Relaxed structures from a DFT study of a single Mo adatom at a close-packed step, with Ge in every second site of its edge, of Mo(110)

They can include metastable forms and reference structures, such as a clean host or a free molecule. Learned potentials proposed many of the starting structures, and made any amorphous part.

A clean slab (Ge2Mo78), relaxed in r2SCAN+rVV10 with the first 40 atoms held:
80
Lattice="10.8887 0 0 0 11.7612 0 0 0 24.7" pbc="T T F"
Mo 0.907 3.36 2
Mo 3.63 3.36 2
Mo 6.352 3.36 2
Mo 9.074 3.36 2
Mo 1.815 0.84 2.485
Mo 4.537 0.84 2.485
Mo 7.259 0.84 2.485
Mo 9.981 0.84 2.485
Mo 0 10.081 2.97
Mo 2.722 10.081 2.97
Mo 5.444 10.081 2.97
Mo 8.166 10.081 2.97
Mo 0.907 7.561 3.455
Mo 3.63 7.561 3.455
Mo 6.352 7.561 3.455
Mo 9.074 7.561 3.455
Mo 1.815 5.04 3.94
Mo 4.537 5.04 3.94
Mo 7.259 5.04 3.94
Mo 9.981 5.04 3.94
Mo 0 2.52 4.425
Mo 2.722 2.52 4.425
Mo 5.444 2.52 4.425
Mo 8.166 2.52 4.425
Mo 0.907 0 4.91
Mo 3.63 0 4.91
Mo 6.352 0 4.91
Mo 9.074 0 4.91
Mo 1.815 9.241 5.395
Mo 4.537 9.241 5.395
Mo 7.259 9.241 5.395
Mo 9.981 9.241 5.395
Mo 0 6.721 5.88
Mo 2.722 6.721 5.88
Mo 5.444 6.721 5.88
Mo 8.166 6.721 5.88
Mo 0.907 4.2 6.365
Mo 3.63 4.2 6.365
Mo 6.352 4.2 6.365
Mo 9.074 4.2 6.365
Mo 1.798 1.649 6.878
Mo 7.242 1.649 6.878
Mo 4.521 1.651 6.865
Mo 9.966 1.651 6.865
Mo 2.683 10.91 7.367
Mo 5.416 10.903 7.364
Mo 8.127 10.91 7.367
Mo 10.861 10.903 7.364
Mo 0.891 8.385 7.833
Mo 3.603 8.391 7.837
Mo 6.335 8.385 7.833
Mo 9.047 8.391 7.837
Mo 1.797 5.875 8.316
Mo 4.512 5.884 8.316
Mo 7.241 5.875 8.316
Mo 9.956 5.884 8.316
Mo 0.01 3.366 8.732
Mo 5.454 3.366 8.732
Mo 2.751 3.344 8.791
Mo 8.195 3.344 8.791
Mo 0.877 0.846 9.344
Mo 3.614 0.807 9.313
Mo 6.321 0.846 9.344
Mo 9.058 0.807 9.313
Mo 1.829 10.088 9.699
Mo 4.552 10.05 9.689
Mo 7.274 10.088 9.699
Mo 9.997 10.05 9.689
Mo 0.008 7.545 10.163
Mo 2.696 7.532 10.182
Mo 5.452 7.545 10.163
Mo 8.141 7.532 10.182
Mo 0.877 4.981 10.604
Mo 6.321 4.981 10.604
Mo 3.618 5.063 10.604
Mo 9.063 5.063 10.604
Mo 1.995 2.58 10.998
Mo 7.439 2.58 10.998
Ge 4.723 2.546 11.151
Ge 10.167 2.546 11.151

A clean slab (Ge2Mo78), relaxed in PBEsol with the first 40 atoms held:
80
Lattice="10.8412 0 0 0 11.7099 0 0 0 24.5923" pbc="T T F"
Mo 0.903 3.346 1.991
Mo 3.614 3.346 1.991
Mo 6.324 3.346 1.991
Mo 9.034 3.346 1.991
Mo 1.807 0.836 2.474
Mo 4.517 0.836 2.474
Mo 7.228 0.836 2.474
Mo 9.938 0.836 2.474
Mo 0 10.037 2.957
Mo 2.71 10.037 2.957
Mo 5.421 10.037 2.957
Mo 8.131 10.037 2.957
Mo 0.903 7.528 3.44
Mo 3.614 7.528 3.44
Mo 6.324 7.528 3.44
Mo 9.034 7.528 3.44
Mo 1.807 5.018 3.923
Mo 4.517 5.018 3.923
Mo 7.228 5.018 3.923
Mo 9.938 5.018 3.923
Mo 0 2.509 4.406
Mo 2.71 2.509 4.406
Mo 5.421 2.509 4.406
Mo 8.131 2.509 4.406
Mo 0.903 0 4.889
Mo 3.614 0 4.889
Mo 6.324 0 4.889
Mo 9.034 0 4.889
Mo 1.807 9.201 5.372
Mo 4.517 9.201 5.372
Mo 7.228 9.201 5.372
Mo 9.938 9.201 5.372
Mo 0 6.691 5.855
Mo 2.71 6.691 5.855
Mo 5.421 6.691 5.855
Mo 8.131 6.691 5.855
Mo 0.903 4.182 6.337
Mo 3.614 4.182 6.337
Mo 6.324 4.182 6.337
Mo 9.034 4.182 6.337
Mo 1.789 1.644 6.845
Mo 4.501 1.646 6.832
Mo 7.21 1.644 6.845
Mo 9.921 1.646 6.832
Mo 2.673 10.865 7.331
Mo 5.395 10.86 7.329
Mo 8.094 10.865 7.331
Mo 10.816 10.86 7.329
Mo 0.888 8.352 7.795
Mo 3.589 8.356 7.799
Mo 6.309 8.352 7.795
Mo 9.01 8.356 7.799
Mo 1.79 5.849 8.276
Mo 7.21 5.849 8.276
Mo 4.495 5.859 8.274
Mo 9.915 5.859 8.274
Mo 0.007 3.347 8.691
Mo 2.736 3.328 8.743
Mo 5.427 3.347 8.691
Mo 8.156 3.328 8.743
Mo 0.874 0.841 9.3
Mo 3.598 0.802 9.264
Mo 6.294 0.841 9.3
Mo 9.018 0.802 9.264
Mo 4.532 10.005 9.641
Mo 9.953 10.005 9.641
Mo 1.818 10.038 9.652
Mo 7.238 10.038 9.652
Mo 0.006 7.508 10.114
Mo 2.685 7.499 10.129
Mo 5.426 7.508 10.114
Mo 8.106 7.499 10.129
Mo 0.877 4.961 10.554
Mo 3.609 5.037 10.55
Mo 6.298 4.961 10.554
Mo 9.03 5.037 10.55
Mo 1.991 2.574 10.941
Mo 7.412 2.574 10.941
Ge 4.708 2.527 11.108
Ge 10.129 2.527 11.108

A clean slab (Ge2Mo78), relaxed in RPBE with the first 40 atoms held:
80
Lattice="10.9981 0 0 0 11.8794 0 0 0 24.9482" pbc="T T F"
Mo 0.916 3.394 2.02
Mo 3.666 3.394 2.02
Mo 6.415 3.394 2.02
Mo 9.165 3.394 2.02
Mo 1.833 0.849 2.51
Mo 4.583 0.849 2.51
Mo 7.332 0.849 2.51
Mo 10.082 0.849 2.51
Mo 0 10.182 3
Mo 2.75 10.182 3
Mo 5.499 10.182 3
Mo 8.249 10.182 3
Mo 0.916 7.637 3.49
Mo 3.666 7.637 3.49
Mo 6.415 7.637 3.49
Mo 9.165 7.637 3.49
Mo 1.833 5.091 3.98
Mo 4.583 5.091 3.98
Mo 7.332 5.091 3.98
Mo 10.082 5.091 3.98
Mo 0 2.546 4.47
Mo 2.75 2.546 4.47
Mo 5.499 2.546 4.47
Mo 8.249 2.546 4.47
Mo 0.916 0 4.959
Mo 3.666 0 4.959
Mo 6.415 0 4.959
Mo 9.165 0 4.959
Mo 1.833 9.334 5.449
Mo 4.583 9.334 5.449
Mo 7.332 9.334 5.449
Mo 10.082 9.334 5.449
Mo 0 6.788 5.939
Mo 2.75 6.788 5.939
Mo 5.499 6.788 5.939
Mo 8.249 6.788 5.939
Mo 0.916 4.243 6.429
Mo 3.666 4.243 6.429
Mo 6.415 4.243 6.429
Mo 9.165 4.243 6.429
Mo 1.813 1.667 6.946
Mo 4.564 1.669 6.933
Mo 7.312 1.667 6.946
Mo 10.063 1.669 6.933
Mo 2.708 11.022 7.44
Mo 5.469 11.014 7.435
Mo 8.207 11.022 7.44
Mo 10.968 11.014 7.435
Mo 0.9 8.471 7.912
Mo 3.64 8.476 7.915
Mo 6.399 8.471 7.912
Mo 9.139 8.476 7.915
Mo 1.816 5.934 8.4
Mo 4.559 5.944 8.399
Mo 7.315 5.934 8.4
Mo 10.058 5.944 8.399
Mo 0.008 3.399 8.824
Mo 5.507 3.399 8.824
Mo 2.779 3.378 8.877
Mo 8.278 3.378 8.877
Mo 3.656 0.818 9.396
Mo 9.155 0.818 9.396
Mo 0.889 0.859 9.433
Mo 6.388 0.859 9.433
Mo 1.845 10.191 9.785
Mo 4.597 10.153 9.776
Mo 7.344 10.191 9.785
Mo 10.096 10.153 9.776
Mo 0.01 7.621 10.258
Mo 2.726 7.605 10.274
Mo 5.509 7.621 10.258
Mo 8.225 7.605 10.274
Mo 0.89 5.032 10.702
Mo 6.389 5.032 10.702
Mo 3.667 5.112 10.702
Mo 9.166 5.112 10.702
Mo 2.03 2.607 11.103
Mo 7.53 2.607 11.103
Ge 4.791 2.554 11.296
Ge 10.29 2.554 11.296
